Relaxed structures: Ti3Au4

One point defect at a time was put into Ti3Au4: Au vacancy (14-fold site); Au vacancy (10-fold site). The perfect cell has 35 atoms. Its lattice was held, and the atoms relaxed.

A neutral Au vacancy (14-fold site) in Ti3Au4 (I4/mmm), 35-atom cell, spin-polarized, relaxed in r2SCAN:
{"group": "I4", "cell": {"a": 7.539, "c": 20.754}, "sites": [["Au", "2a", 0, 0, 0.0304], ["Au", "2a", 0, 0, 0.1672], ["Au", "2a", 0, 0, 0.7475], ["Au", "8c", 0.0974, 0.7218, 0.5292], ["Au", "8c", 0.0981, 0.6957, 0.9555], ["Au", "8c", 0.0994, 0.6976, 0.2453], ["Au", "8c", 0.1037, 0.7032, 0.6683], ["Ti", "2a", 0, 0, 0.3077], ["Ti", "2a", 0, 0, 0.6039], ["Ti", "2a", 0, 0, 0.891], ["Ti", "8c", 0.0938, 0.6943, 0.098], ["Ti", "8c", 0.0987, 0.7102, 0.3912], ["Ti", "8c", 0.0995, 0.6982, 0.8118]]}

A neutral Au vacancy (14-fold site) in Ti3Au4 (I4/mmm), 35-atom cell, spin-polarized, relaxed in PBEsol:
{"group": "I4", "cell": {"a": 7.491, "c": 20.511}, "sites": [["Au", "2a", 0, 0, 0.0304], ["Au", "2a", 0, 0, 0.1673], ["Au", "2a", 0, 0, 0.7467], ["Au", "8c", 0.0968, 0.6958, 0.9558], ["Au", "8c", 0.0971, 0.7203, 0.5294], ["Au", "8c", 0.1005, 0.698, 0.2449], ["Au", "8c", 0.1033, 0.701, 0.6682], ["Ti", "2a", 0, 0, 0.3077], ["Ti", "2a", 0, 0, 0.6036], ["Ti", "2a", 0, 0, 0.8907], ["Ti", "8c", 0.0956, 0.6957, 0.0981], ["Ti", "8c", 0.0985, 0.7116, 0.3912], ["Ti", "8c", 0.0992, 0.698, 0.8119]]}

A neutral Au vacancy (10-fold site) in Ti3Au4 (I4/mmm), 35-atom cell, spin-polarized, relaxed in r2SCAN:
{"group": "I4", "cell": {"a": 7.539, "c": 20.754}, "sites": [["Au", "2a", 0, 0, 0.0365], ["Au", "2a", 0, 0, 0.4546], ["Au", "2a", 0, 0, 0.7446], ["Au", "8c", 0.0951, 0.6984, 0.5319], ["Au", "8c", 0.0968, 0.7112, 0.2435], ["Au", "8c", 0.1, 0.704, 0.9546], ["Au", "8c", 0.1019, 0.6982, 0.6688], ["Ti", "2a", 0, 0, 0.312], ["Ti", "2a", 0, 0, 0.6], ["Ti", "2a", 0, 0, 0.888], ["Ti", "8c", 0.0984, 0.7084, 0.1017], ["Ti", "8c", 0.0995, 0.6977, 0.8089], ["Ti", "8c", 0.1, 0.6989, 0.3896]]}

A neutral Au vacancy (10-fold site) in Ti3Au4 (I4/mmm), 35-atom cell, spin-polarized, relaxed in PBEsol:
{"group": "I4", "cell": {"a": 7.491, "c": 20.511}, "sites": [["Au", "2a", 0, 0, 0.0378], ["Au", "2a", 0, 0, 0.4554], ["Au", "2a", 0, 0, 0.7437], ["Au", "8c", 0.0954, 0.6977, 0.532], ["Au", "8c", 0.0972, 0.7123, 0.243], ["Au", "8c", 0.1003, 0.7048, 0.9553], ["Au", "8c", 0.1023, 0.6972, 0.6685], ["Ti", "2a", 0, 0, 0.3123], ["Ti", "2a", 0, 0, 0.6], ["Ti", "2a", 0, 0, 0.8877], ["Ti", "8c", 0.0993, 0.6976, 0.8089], ["Ti", "8c", 0.0994, 0.7069, 0.1015], ["Ti", "8c", 0.0996, 0.6987, 0.3895]]}
